Relaxed surfaces of Pd2ZrGe (P63/mmc)

Miller indices refer to the conventional cell with roughly a = 4.3 Å, c = 8.6 Å. A slab's termination, or an adsorbate's site, needn't be the most stable one. Unless it was free, the lattice is the bulk crystal's, which may come from another functional.

A (10-12) slab (16 Ge, 32 Pd and 16 Zr atoms), relaxed in r2SCAN:
64
Lattice="4.2899 0 0 0 22.656 0 0 0 26.2625" pbc="T T F"
Pd 0 0.725 7.557
Pd 2.145 2.721 7.728
Pd 2.145 7.628 8.448
Ge 2.145 0.456 8.673
Ge 0 17.737 8.744
Pd 2.145 19.122 8.667
Ge 0 6.266 8.816
Zr 0 20.838 8.778
Zr 0 9.216 8.891
Pd 2.145 4.936 9.341
Ge 2.145 12.856 9.336
Zr 0 3.078 9.385
Zr 0 14.72 9.416
Pd 2.145 16.499 9.389
Pd 2.145 10.185 10.095
Pd 0 11.949 10.239
Pd 0 0.489 10.429
Pd 2.145 21.263 10.42
Zr 2.145 7.343 11.081
Pd 0 5.36 11.219
Pd 0 16.752 11.295
Zr 2.145 18.595 11.372
Ge 0 9.655 11.602
Ge 2.145 15.213 11.59
Ge 2.145 4.018 11.693
Ge 0 21.078 11.941
Zr 2.145 0.788 12.222
Pd 0 2.656 12.162
Zr 2.145 12.057 12.229
Pd 0 13.981 12.184
Pd 0 7.463 13.026
Pd 2.145 9.429 13.083
Pd 0 18.825 13.179
Pd 2.145 20.791 13.236
Zr 0 4.81 14.041
Zr 0 16.197 14.033
Pd 2.145 2.942 14.1
Pd 2.145 14.273 14.078
Ge 2.145 7.176 14.321
Ge 0 1.58 14.57
Ge 0 13.041 14.672
Ge 2.145 18.599 14.66
Zr 0 9.659 14.891
Pd 2.145 0.238 15.044
Pd 2.145 11.502 14.967
Zr 0 20.911 15.181
Pd 2.145 5.109 15.833
Pd 0 6.991 15.842
Pd 2.145 16.305 16.023
Pd 0 18.069 16.168
Zr 2.145 13.534 16.847
Pd 0 0.662 16.921
Zr 2.145 2.519 16.877
Pd 0 11.755 16.874
Ge 0 15.398 16.926
Zr 2.145 19.038 17.372
Ge 2.145 21.988 17.447
Zr 2.145 7.416 17.484
Ge 2.145 10.517 17.518
Ge 0 5.142 17.589
Pd 0 9.132 17.596
Pd 0 20.626 17.815
Pd 0 2.876 18.534
Pd 2.145 4.873 18.706

A (10-12) slab with H added as an adsorbate (32 Ge, 1 H, 64 Pd and 32 Zr atoms), relaxed in r2SCAN with the first 68 atoms held:
129
Lattice="8.5798 0 0 0 22.656 0 0 0 26.2625" pbc="T T F"
Pd 0 0.725 6.307
Pd 4.29 0.725 6.307
Pd 2.145 2.721 6.478
Pd 6.435 2.721 6.478
Pd 2.145 7.628 7.198
Pd 6.435 7.628 7.198
Ge 2.145 0.456 7.423
Ge 6.435 0.456 7.423
Pd 2.145 19.122 7.417
Pd 6.435 19.122 7.417
Ge 0 17.737 7.494
Ge 4.29 17.737 7.494
Zr 0 20.838 7.528
Zr 4.29 20.838 7.528
Ge 0 6.266 7.566
Ge 4.29 6.266 7.566
Zr 0 9.216 7.641
Zr 4.29 9.216 7.641
Zr 0 3.078 8.135
Zr 4.29 3.078 8.135
Pd 2.145 4.936 8.091
Pd 6.435 4.936 8.091
Ge 2.145 12.856 8.086
Ge 6.435 12.856 8.086
Pd 2.145 16.499 8.139
Pd 6.435 16.499 8.139
Zr 0 14.72 8.166
Zr 4.29 14.72 8.166
Pd 2.145 10.185 8.845
Pd 6.435 10.185 8.845
Pd 0 11.949 8.989
Pd 4.29 11.949 8.989
Pd 0 0.489 9.179
Pd 4.29 0.489 9.179
Pd 2.145 21.263 9.17
Pd 6.435 21.263 9.17
Zr 2.145 7.343 9.831
Zr 6.435 7.343 9.831
Pd 0 5.36 9.969
Pd 4.29 5.36 9.969
Pd 0 16.752 10.045
Pd 4.29 16.752 10.045
Zr 2.145 18.595 10.122
Zr 6.435 18.595 10.122
Ge 2.145 15.213 10.34
Ge 6.435 15.213 10.34
Ge 2.145 4.018 10.443
Ge 6.435 4.018 10.443
Ge 0 9.655 10.352
Ge 4.29 9.655 10.352
Ge 0 21.078 10.691
Ge 4.29 21.078 10.691
Pd 0 2.656 10.912
Pd 4.29 2.656 10.912
Pd 0 13.981 10.934
Pd 4.29 13.981 10.934
Zr 2.145 0.788 10.972
Zr 6.435 0.788 10.972
Zr 2.145 12.057 10.979
Zr 6.435 12.057 10.979
Pd 0 7.463 11.776
Pd 4.29 7.463 11.776
Pd 2.145 9.429 11.833
Pd 6.435 9.429 11.833
Pd 0 18.825 11.929
Pd 4.29 18.825 11.929
Pd 2.145 20.791 11.986
Pd 6.435 20.791 11.986
Pd 2.146 2.945 12.836
Pd 6.434 2.941 12.842
Zr 4.291 4.811 12.79
Zr 8.578 4.811 12.791
Pd 2.146 14.274 12.825
Pd 6.434 14.275 12.824
Zr 0 16.202 12.78
Zr 4.29 16.205 12.785
Ge 2.145 7.148 13.055
Ge 6.435 7.18 13.067
Ge 4.291 1.598 13.337
Ge 8.579 1.6 13.338
Ge 0 13.063 13.439
Ge 4.29 13.054 13.433
Ge 2.147 18.606 13.42
Ge 6.433 18.601 13.418
Zr 4.293 9.658 13.641
Zr 8.577 9.661 13.643
Pd 2.144 11.505 13.716
Pd 6.435 11.508 13.716
Pd 2.145 0.239 13.789
Pd 6.435 0.242 13.794
Zr 0 20.906 13.934
Zr 4.29 20.904 13.934
Pd 2.145 5.098 14.586
Pd 6.434 5.112 14.564
Pd 0.007 6.997 14.589
Pd 4.283 6.994 14.588
Pd 2.143 16.307 14.766
Pd 6.437 16.306 14.766
Pd 0 18.057 14.927
Pd 4.29 18.055 14.951
Pd 4.289 11.743 15.619
Pd 0.001 11.755 15.621
Zr 2.155 13.543 15.594
Zr 6.425 13.544 15.593
Pd 4.295 0.644 15.666
Pd 8.576 0.647 15.666
Zr 2.144 2.492 15.685
Zr 6.437 2.546 15.684
Ge 0.001 15.399 15.679
Ge 4.289 15.418 15.686
Zr 2.14 19.037 16.129
Zr 6.44 19.037 16.127
Zr 2.144 7.397 16.234
Zr 6.435 7.402 16.23
Ge 2.147 21.978 16.183
Ge 6.433 21.984 16.187
Ge 4.294 5.135 16.315
Ge 8.574 5.127 16.308
Pd 4.296 9.127 16.349
Pd 8.573 9.133 16.348
Ge 2.144 10.53 16.269
Ge 6.435 10.543 16.282
Pd 4.291 20.615 16.568
Pd 8.578 20.625 16.572
Pd 0.021 2.865 17.298
Pd 4.267 2.868 17.293
Pd 2.142 4.846 17.434
Pd 6.435 4.875 17.439
H 2.153 2.963 17.769

A (10-12) slab with H added as an adsorbate (32 Ge, 1 H, 64 Pd and 32 Zr atoms), relaxed in r2SCAN with the first 68 atoms held:
129
Lattice="8.5798 0 0 0 22.656 0 0 0 26.2625" pbc="T T F"
Pd 0 0.725 6.307
Pd 4.29 0.725 6.307
Pd 2.145 2.721 6.478
Pd 6.435 2.721 6.478
Pd 2.145 7.628 7.198
Pd 6.435 7.628 7.198
Ge 2.145 0.456 7.423
Ge 6.435 0.456 7.423
Pd 2.145 19.122 7.417
Pd 6.435 19.122 7.417
Ge 0 17.737 7.494
Ge 4.29 17.737 7.494
Zr 0 20.838 7.528
Zr 4.29 20.838 7.528
Ge 0 6.266 7.566
Ge 4.29 6.266 7.566
Zr 0 9.216 7.641
Zr 4.29 9.216 7.641
Zr 0 3.078 8.135
Zr 4.29 3.078 8.135
Pd 2.145 4.936 8.091
Pd 6.435 4.936 8.091
Ge 2.145 12.856 8.086
Ge 6.435 12.856 8.086
Pd 2.145 16.499 8.139
Pd 6.435 16.499 8.139
Zr 0 14.72 8.166
Zr 4.29 14.72 8.166
Pd 2.145 10.185 8.845
Pd 6.435 10.185 8.845
Pd 0 11.949 8.989
Pd 4.29 11.949 8.989
Pd 0 0.489 9.179
Pd 4.29 0.489 9.179
Pd 2.145 21.263 9.17
Pd 6.435 21.263 9.17
Zr 2.145 7.343 9.831
Zr 6.435 7.343 9.831
Pd 0 5.36 9.969
Pd 4.29 5.36 9.969
Pd 0 16.752 10.045
Pd 4.29 16.752 10.045
Zr 2.145 18.595 10.122
Zr 6.435 18.595 10.122
Ge 2.145 15.213 10.34
Ge 6.435 15.213 10.34
Ge 2.145 4.018 10.443
Ge 6.435 4.018 10.443
Ge 0 9.655 10.352
Ge 4.29 9.655 10.352
Ge 0 21.078 10.691
Ge 4.29 21.078 10.691
Pd 0 2.656 10.912
Pd 4.29 2.656 10.912
Pd 0 13.981 10.934
Pd 4.29 13.981 10.934
Zr 2.145 0.788 10.972
Zr 6.435 0.788 10.972
Zr 2.145 12.057 10.979
Zr 6.435 12.057 10.979
Pd 0 7.463 11.776
Pd 4.29 7.463 11.776
Pd 2.145 9.429 11.833
Pd 6.435 9.429 11.833
Pd 0 18.825 11.929
Pd 4.29 18.825 11.929
Pd 2.145 20.791 11.986
Pd 6.435 20.791 11.986
Zr 0.001 16.182 12.731
Pd 2.109 2.961 12.789
Pd 6.471 2.961 12.789
Zr 4.29 4.823 12.797
Zr 0 4.856 12.77
Pd 2.105 14.311 12.815
Pd 6.475 14.312 12.815
Zr 4.289 16.209 12.962
Ge 2.167 7.198 13.103
Ge 6.413 7.198 13.102
Ge 0 12.866 13.244
Ge 0 1.538 13.304
Ge 4.29 12.922 13.289
Ge 2.279 18.595 13.507
Ge 6.301 18.594 13.505
Ge 4.29 1.887 13.576
Pd 2.194 0.289 13.736
Pd 6.385 0.289 13.736
Zr 4.29 9.544 13.69
Zr 0 9.739 13.653
Pd 2.164 11.501 13.729
Pd 6.416 11.501 13.729
Zr 0 20.928 14.006
Zr 4.29 20.875 14.028
Pd 2.057 5.121 14.539
Pd 6.522 5.121 14.539
Pd 0 7.116 14.566
Pd 4.29 6.826 14.7
Pd 0 18.188 14.681
Pd 2.018 16.314 14.784
Pd 6.562 16.316 14.782
Pd 4.29 18.081 15.432
Zr 2.525 13.598 15.534
Zr 6.051 13.599 15.533
Ge 8.579 14.929 15.483
Zr 1.973 2.479 15.586
Zr 6.606 2.478 15.586
Pd 0 12.135 15.637
Pd 0 0.584 15.674
Pd 4.29 0.753 15.736
Pd 4.29 3.828 15.709
Pd 4.289 11.473 15.685
Ge 4.29 15.684 15.89
Ge 0 4.979 16.147
Ge 2.182 21.963 16.114
Ge 6.398 21.963 16.113
Zr 2.052 7.454 16.239
Zr 6.528 7.454 16.239
Ge 2.107 10.566 16.248
Ge 6.472 10.566 16.248
Zr 1.921 19.178 16.232
Zr 6.659 19.179 16.231
Pd -0.001 9.346 16.342
Pd 4.29 8.909 16.487
Pd 4.289 20.594 16.679
Pd 0 20.932 17.086
Pd 2.159 4.84 17.319
Pd 6.42 4.839 17.319
Ge 4.29 6.05 17.276
Pd 0 2.841 17.403
H 0 19.336 17.709

A (10-12) slab (32 Ge, 64 Pd and 32 Zr atoms), relaxed in r2SCAN with the first 68 atoms held:
128
Lattice="8.5798 0 0 0 22.656 0 0 0 26.2625" pbc="T T F"
Pd 0 0.725 6.307
Pd 4.29 0.725 6.307
Pd 2.145 2.721 6.478
Pd 6.435 2.721 6.478
Pd 2.145 7.628 7.198
Pd 6.435 7.628 7.198
Ge 2.145 0.456 7.423
Ge 6.435 0.456 7.423
Pd 2.145 19.122 7.417
Pd 6.435 19.122 7.417
Ge 0 17.737 7.494
Ge 4.29 17.737 7.494
Zr 0 20.838 7.528
Zr 4.29 20.838 7.528
Ge 0 6.266 7.566
Ge 4.29 6.266 7.566
Zr 0 9.216 7.641
Zr 4.29 9.216 7.641
Zr 0 3.078 8.135
Zr 4.29 3.078 8.135
Pd 2.145 4.936 8.091
Pd 6.435 4.936 8.091
Ge 2.145 12.856 8.086
Ge 6.435 12.856 8.086
Pd 2.145 16.499 8.139
Pd 6.435 16.499 8.139
Zr 0 14.72 8.166
Zr 4.29 14.72 8.166
Pd 2.145 10.185 8.845
Pd 6.435 10.185 8.845
Pd 0 11.949 8.989
Pd 4.29 11.949 8.989
Pd 0 0.489 9.179
Pd 4.29 0.489 9.179
Pd 2.145 21.263 9.17
Pd 6.435 21.263 9.17
Zr 2.145 7.343 9.831
Zr 6.435 7.343 9.831
Pd 0 5.36 9.969
Pd 4.29 5.36 9.969
Pd 0 16.752 10.045
Pd 4.29 16.752 10.045
Zr 2.145 18.595 10.122
Zr 6.435 18.595 10.122
Ge 2.145 15.213 10.34
Ge 6.435 15.213 10.34
Ge 2.145 4.018 10.443
Ge 6.435 4.018 10.443
Ge 0 9.655 10.352
Ge 4.29 9.655 10.352
Ge 0 21.078 10.691
Ge 4.29 21.078 10.691
Pd 0 2.656 10.912
Pd 4.29 2.656 10.912
Pd 0 13.981 10.934
Pd 4.29 13.981 10.934
Zr 2.145 0.788 10.972
Zr 6.435 0.788 10.972
Zr 2.145 12.057 10.979
Zr 6.435 12.057 10.979
Pd 0 7.463 11.776
Pd 4.29 7.463 11.776
Pd 2.145 9.429 11.833
Pd 6.435 9.429 11.833
Pd 0 18.825 11.929
Pd 4.29 18.825 11.929
Pd 2.145 20.791 11.986
Pd 6.435 20.791 11.986
Pd 2.11 2.935 12.8
Pd 6.47 2.935 12.8
Zr 0 4.846 12.769
Zr 4.29 4.826 12.797
Pd 2.052 14.309 12.83
Pd 6.528 14.308 12.83
Zr 0 16.229 12.766
Zr 4.29 15.946 12.949
Ge 2.167 7.203 13.106
Ge 6.413 7.204 13.107
Ge 0 12.727 13.148
Ge 4.29 12.843 13.233
Ge 0 1.564 13.326
Ge 2.159 18.661 13.421
Ge 6.421 18.662 13.421
Ge 4.29 1.86 13.552
Zr 4.29 9.549 13.709
Zr 0 9.724 13.664
Pd 2.178 0.244 13.817
Pd 6.402 0.244 13.816
Pd 2.173 11.492 13.753
Pd 6.407 11.492 13.753
Zr 0 20.966 13.908
Zr 4.29 20.95 13.964
Pd 2.061 5.118 14.534
Pd 6.519 5.118 14.534
Pd 0 7.099 14.569
Pd 4.29 6.827 14.71
Pd 4.29 17.967 14.747
Pd 1.96 16.339 14.843
Pd 6.62 16.339 14.843
Pd 0 18.281 14.851
Ge 0 14.832 15.373
Zr 2.661 13.701 15.488
Zr 5.919 13.701 15.488
Zr 1.967 2.489 15.598
Zr 6.613 2.489 15.598
Pd 0 12.161 15.593
Pd 0 0.54 15.717
Pd 4.29 3.848 15.712
Pd 4.29 11.497 15.736
Pd 4.29 0.837 15.775
Ge 4.29 15.838 16.093
Zr 2.24 18.967 16.142
Zr 6.34 18.967 16.142
Ge 0 4.994 16.164
Zr 2.053 7.452 16.241
Zr 6.527 7.453 16.241
Ge 2.102 10.549 16.208
Ge 6.478 10.549 16.208
Pd 0 9.34 16.345
Ge 2.158 22.012 16.268
Ge 6.422 22.012 16.267
Pd 4.29 8.919 16.492
Pd 0 20.537 16.529
Pd 4.29 20.78 16.608
Pd 2.161 4.841 17.325
Pd 6.42 4.841 17.325
Ge 4.29 6.062 17.285
Pd 0 2.842 17.412

A (10-12) slab with CO added as an adsorbate (1 C, 32 Ge, 1 O, 64 Pd and 32 Zr atoms), relaxed in r2SCAN with the first 68 atoms held:
130
Lattice="8.5798 0 0 0 22.656 0 0 0 26.2625" pbc="T T F"
Pd 0 0.725 6.307
Pd 4.29 0.725 6.307
Pd 2.145 2.721 6.478
Pd 6.435 2.721 6.478
Pd 2.145 7.628 7.198
Pd 6.435 7.628 7.198
Ge 2.145 0.456 7.423
Ge 6.435 0.456 7.423
Pd 2.145 19.122 7.417
Pd 6.435 19.122 7.417
Ge 0 17.737 7.494
Ge 4.29 17.737 7.494
Zr 0 20.838 7.528
Zr 4.29 20.838 7.528
Ge 0 6.266 7.566
Ge 4.29 6.266 7.566
Zr 0 9.216 7.641
Zr 4.29 9.216 7.641
Zr 0 3.078 8.135
Zr 4.29 3.078 8.135
Pd 2.145 4.936 8.091
Pd 6.435 4.936 8.091
Ge 2.145 12.856 8.086
Ge 6.435 12.856 8.086
Pd 2.145 16.499 8.139
Pd 6.435 16.499 8.139
Zr 0 14.72 8.166
Zr 4.29 14.72 8.166
Pd 2.145 10.185 8.845
Pd 6.435 10.185 8.845
Pd 0 11.949 8.989
Pd 4.29 11.949 8.989
Pd 0 0.489 9.179
Pd 4.29 0.489 9.179
Pd 2.145 21.263 9.17
Pd 6.435 21.263 9.17
Zr 2.145 7.343 9.831
Zr 6.435 7.343 9.831
Pd 0 5.36 9.969
Pd 4.29 5.36 9.969
Pd 0 16.752 10.045
Pd 4.29 16.752 10.045
Zr 2.145 18.595 10.122
Zr 6.435 18.595 10.122
Ge 2.145 15.213 10.34
Ge 6.435 15.213 10.34
Ge 2.145 4.018 10.443
Ge 6.435 4.018 10.443
Ge 0 9.655 10.352
Ge 4.29 9.655 10.352
Ge 0 21.078 10.691
Ge 4.29 21.078 10.691
Pd 0 2.656 10.912
Pd 4.29 2.656 10.912
Pd 0 13.981 10.934
Pd 4.29 13.981 10.934
Zr 2.145 0.788 10.972
Zr 6.435 0.788 10.972
Zr 2.145 12.057 10.979
Zr 6.435 12.057 10.979
Pd 0 7.463 11.776
Pd 4.29 7.463 11.776
Pd 2.145 9.429 11.833
Pd 6.435 9.429 11.833
Pd 0 18.825 11.929
Pd 4.29 18.825 11.929
Pd 2.145 20.791 11.986
Pd 6.435 20.791 11.986
Pd 2.154 2.93 12.845
Pd 6.435 2.927 12.849
Zr 0.004 4.841 12.793
Zr 4.297 4.817 12.78
Pd 2.056 14.316 12.838
Pd 6.503 14.298 12.782
Zr 0.028 16.225 12.764
Zr 4.271 16.028 12.942
Ge 2.165 7.214 13.116
Ge 6.419 7.212 13.113
Ge 8.574 12.789 13.19
Ge 0.012 1.588 13.339
Ge 4.292 12.923 13.274
Ge 6.451 18.494 13.3
Ge 4.297 1.615 13.366
Ge 2.108 18.6 13.423
Zr 4.29 9.608 13.681
Zr 0.004 9.746 13.664
Pd 2.172 0.228 13.817
Pd 6.441 0.229 13.799
Pd 2.187 11.531 13.76
Pd 6.403 11.519 13.755
Zr 0.024 21.001 13.87
Zr 4.281 20.968 13.881
Pd 2.103 5.098 14.55
Pd 6.491 5.097 14.55
Pd 0.002 7.102 14.586
Pd 4.298 6.838 14.656
Pd 6.626 16.286 14.746
Pd 4.358 18.171 14.664
Pd 1.981 16.372 14.815
Pd 8.471 18.347 14.86
Zr 2.709 13.782 15.517
Zr 5.947 13.754 15.493
Ge 0.049 14.831 15.46
Zr 2.149 2.511 15.628
Zr 6.465 2.51 15.631
Pd 0.007 12.145 15.606
Pd 0.042 0.609 15.672
Pd 4.306 0.655 15.702
Pd 4.302 11.56 15.747
Ge 0.007 4.918 16.034
Ge 2.201 21.769 16.144
Zr 2.106 7.429 16.236
Zr 6.486 7.428 16.243
Ge 2.105 10.55 16.182
Ge 6.493 10.55 16.193
Ge 4.348 16.037 16.205
Ge 6.473 21.944 16.182
Pd 0.008 9.309 16.33
Zr 2.233 18.755 16.32
Pd 4.296 8.98 16.42
Pd 4.47 20.503 16.472
Pd 8.553 20.59 16.542
Zr 6.336 18.341 16.551
Ge 4.298 5.691 16.988
Pd 4.306 3.113 17.097
C 0.217 18.558 17.13
Pd 0.009 2.807 17.32
Pd 2.035 4.859 17.403
Pd 6.563 4.864 17.41
O 7.859 18.143 17.93

A (10-12) slab with CO added as an adsorbate (1 C, 32 Ge, 1 O, 64 Pd and 32 Zr atoms), relaxed in r2SCAN with the first 68 atoms held:
130
Lattice="8.5798 0 0 0 22.656 0 0 0 26.2625" pbc="T T F"
Pd 0 0.725 6.307
Pd 4.29 0.725 6.307
Pd 2.145 2.721 6.478
Pd 6.435 2.721 6.478
Pd 2.145 7.628 7.198
Pd 6.435 7.628 7.198
Ge 2.145 0.456 7.423
Ge 6.435 0.456 7.423
Pd 2.145 19.122 7.417
Pd 6.435 19.122 7.417
Ge 0 17.737 7.494
Ge 4.29 17.737 7.494
Zr 0 20.838 7.528
Zr 4.29 20.838 7.528
Ge 0 6.266 7.566
Ge 4.29 6.266 7.566
Zr 0 9.216 7.641
Zr 4.29 9.216 7.641
Zr 0 3.078 8.135
Zr 4.29 3.078 8.135
Pd 2.145 4.936 8.091
Pd 6.435 4.936 8.091
Ge 2.145 12.856 8.086
Ge 6.435 12.856 8.086
Pd 2.145 16.499 8.139
Pd 6.435 16.499 8.139
Zr 0 14.72 8.166
Zr 4.29 14.72 8.166
Pd 2.145 10.185 8.845
Pd 6.435 10.185 8.845
Pd 0 11.949 8.989
Pd 4.29 11.949 8.989
Pd 0 0.489 9.179
Pd 4.29 0.489 9.179
Pd 2.145 21.263 9.17
Pd 6.435 21.263 9.17
Zr 2.145 7.343 9.831
Zr 6.435 7.343 9.831
Pd 0 5.36 9.969
Pd 4.29 5.36 9.969
Pd 0 16.752 10.045
Pd 4.29 16.752 10.045
Zr 2.145 18.595 10.122
Zr 6.435 18.595 10.122
Ge 2.145 15.213 10.34
Ge 6.435 15.213 10.34
Ge 2.145 4.018 10.443
Ge 6.435 4.018 10.443
Ge 0 9.655 10.352
Ge 4.29 9.655 10.352
Ge 0 21.078 10.691
Ge 4.29 21.078 10.691
Pd 0 2.656 10.912
Pd 4.29 2.656 10.912
Pd 0 13.981 10.934
Pd 4.29 13.981 10.934
Zr 2.145 0.788 10.972
Zr 6.435 0.788 10.972
Zr 2.145 12.057 10.979
Zr 6.435 12.057 10.979
Pd 0 7.463 11.776
Pd 4.29 7.463 11.776
Pd 2.145 9.429 11.833
Pd 6.435 9.429 11.833
Pd 0 18.825 11.929
Pd 4.29 18.825 11.929
Pd 2.145 20.791 11.986
Pd 6.435 20.791 11.986
Pd 2.148 2.965 12.842
Pd 6.425 2.958 12.841
Zr 0.008 4.84 12.832
Zr 4.287 4.846 12.816
Pd 2.234 14.316 12.829
Pd 6.347 14.315 12.829
Zr 4.29 16.231 12.763
Zr 0 15.961 12.941
Ge 2.134 7.223 13.119
Ge 6.45 7.22 13.111
Ge 4.291 12.729 13.135
Ge 0 12.862 13.241
Ge 8.576 1.604 13.312
Ge 4.284 1.616 13.364
Ge 2.13 18.658 13.418
Ge 6.446 18.657 13.417
Zr 0.006 9.587 13.698
Zr 4.291 9.724 13.664
Pd 2.128 11.51 13.743
Pd 6.454 11.503 13.745
Pd 2.139 0.243 13.802
Pd 6.426 0.231 13.792
Zr 8.574 20.914 13.939
Zr 4.289 20.975 13.898
Pd 6.431 5.128 14.545
Pd 2.174 5.124 14.571
Pd 0.004 6.93 14.645
Pd 4.301 7.026 14.569
Pd 2.328 16.354 14.833
Pd 6.248 16.355 14.834
Pd 8.578 17.982 14.752
Pd 4.285 18.296 14.851
Ge 4.289 14.891 15.403
Zr 1.653 13.725 15.498
Zr 6.925 13.723 15.497
Pd 8.555 0.651 15.646
Zr 6.465 2.528 15.612
Pd 4.292 12.281 15.59
Pd 4.29 0.667 15.695
Zr 2.081 2.516 15.65
Pd 0.004 11.559 15.711
Ge 8.578 15.855 16.098
Zr 6.516 18.947 16.15
Ge 2.173 10.59 16.21
Ge 6.417 10.597 16.222
Zr 2.053 18.939 16.155
Ge 2.165 21.99 16.216
Ge 6.4 21.974 16.213
Zr 2.289 7.53 16.274
Zr 6.304 7.531 16.28
Pd 4.297 9.473 16.322
Pd 0.009 8.99 16.471
Pd 4.279 20.577 16.512
Pd 0 20.706 16.591
Ge 4.303 5.661 16.936
Pd 4.238 3.109 17.127
Ge 8.569 6.168 17.141
Pd 6.574 4.715 17.214
Pd 0.044 2.885 17.278
Pd 2.006 4.789 17.3
C 2.235 2.732 18.116
O 2.299 2.433 19.247

A (10-12) slab (32 Ge, 64 Pd and 32 Zr atoms), relaxed in r2SCAN with the first 68 atoms held:
128
Lattice="8.5798 0 0 0 22.656 0 0 0 26.2625" pbc="T T F"
Pd 0 0.725 6.307
Pd 4.29 0.725 6.307
Pd 2.145 2.721 6.478
Pd 6.435 2.721 6.478
Pd 2.145 7.628 7.198
Pd 6.435 7.628 7.198
Ge 2.145 0.456 7.423
Ge 6.435 0.456 7.423
Pd 2.145 19.122 7.417
Pd 6.435 19.122 7.417
Ge 0 17.737 7.494
Ge 4.29 17.737 7.494
Zr 0 20.838 7.528
Zr 4.29 20.838 7.528
Ge 0 6.266 7.566
Ge 4.29 6.266 7.566
Zr 0 9.216 7.641
Zr 4.29 9.216 7.641
Zr 0 3.078 8.135
Zr 4.29 3.078 8.135
Pd 2.145 4.936 8.091
Pd 6.435 4.936 8.091
Ge 2.145 12.856 8.086
Ge 6.435 12.856 8.086
Pd 2.145 16.499 8.139
Pd 6.435 16.499 8.139
Zr 0 14.72 8.166
Zr 4.29 14.72 8.166
Pd 2.145 10.185 8.845
Pd 6.435 10.185 8.845
Pd 0 11.949 8.989
Pd 4.29 11.949 8.989
Pd 0 0.489 9.179
Pd 4.29 0.489 9.179
Pd 2.145 21.263 9.17
Pd 6.435 21.263 9.17
Zr 2.145 7.343 9.831
Zr 6.435 7.343 9.831
Pd 0 5.36 9.969
Pd 4.29 5.36 9.969
Pd 0 16.752 10.045
Pd 4.29 16.752 10.045
Zr 2.145 18.595 10.122
Zr 6.435 18.595 10.122
Ge 2.145 15.213 10.34
Ge 6.435 15.213 10.34
Ge 2.145 4.018 10.443
Ge 6.435 4.018 10.443
Ge 0 9.655 10.352
Ge 4.29 9.655 10.352
Ge 0 21.078 10.691
Ge 4.29 21.078 10.691
Pd 0 2.656 10.912
Pd 4.29 2.656 10.912
Pd 0 13.981 10.934
Pd 4.29 13.981 10.934
Zr 2.145 0.788 10.972
Zr 6.435 0.788 10.972
Zr 2.145 12.057 10.979
Zr 6.435 12.057 10.979
Pd 0 7.463 11.776
Pd 4.29 7.463 11.776
Pd 2.145 9.429 11.833
Pd 6.435 9.429 11.833
Pd 0 18.825 11.929
Pd 4.29 18.825 11.929
Pd 2.145 20.791 11.986
Pd 6.435 20.791 11.986
Zr 0.067 16.208 12.741
Pd 2.157 2.978 12.764
Pd 6.446 2.957 12.759
Zr 0.007 4.815 12.797
Zr 4.296 4.83 12.781
Pd 6.499 14.247 12.75
Pd 2.053 14.313 12.873
Zr 4.285 16.043 13.006
Ge 2.161 7.203 13.096
Ge 6.422 7.198 13.086
Ge 8.578 12.757 13.172
Ge 4.301 12.901 13.264
Ge 6.397 18.376 13.278
Ge 0.006 1.659 13.419
Ge 2.093 18.559 13.356
Ge 4.316 1.903 13.615
Pd 2.188 0.328 13.738
Zr 4.293 9.558 13.719
Zr 0.012 9.734 13.662
Pd 6.439 0.249 13.822
Pd 2.204 11.506 13.762
Pd 6.408 11.476 13.756
Zr 4.287 21.042 13.914
Zr 0.087 20.956 13.961
Pd 2.093 5.139 14.532
Pd 6.495 5.141 14.522
Pd -0.001 7.105 14.574
Pd 4.297 6.854 14.692
Pd 6.707 16.167 14.703
Pd 4.25 18.325 14.802
Pd 8.45 18.295 14.831
Pd 2.023 16.418 14.862
Ge 0.138 14.797 15.385
Zr 6.695 2.503 15.546
Zr 2.757 13.731 15.522
Zr 5.995 13.665 15.482
Zr 1.887 2.497 15.565
Pd 0.018 12.13 15.601
Pd 4.288 3.788 15.671
Pd 0.073 0.387 15.781
Pd 4.258 0.76 15.759
Pd 4.313 11.488 15.765
Ge 2.282 21.843 16.034
Ge 8.576 4.928 16.109
Ge 4.408 15.932 16.109
Zr 2.04 19.163 16.112
Zr 2.057 7.446 16.242
Ge 2.116 10.533 16.195
Ge 6.497 10.538 16.233
Zr 6.53 7.431 16.255
Pd 0.013 9.324 16.343
Zr 6.246 18.201 16.395
Pd 4.3 8.908 16.503
Pd 7.811 20.4 16.486
Pd 4.773 20.56 16.485
Ge 6.404 22.49 16.666
Ge 4.267 6.008 17.248
Pd 2.138 4.784 17.306
Pd 6.417 4.837 17.308
Pd 8.558 2.786 17.451
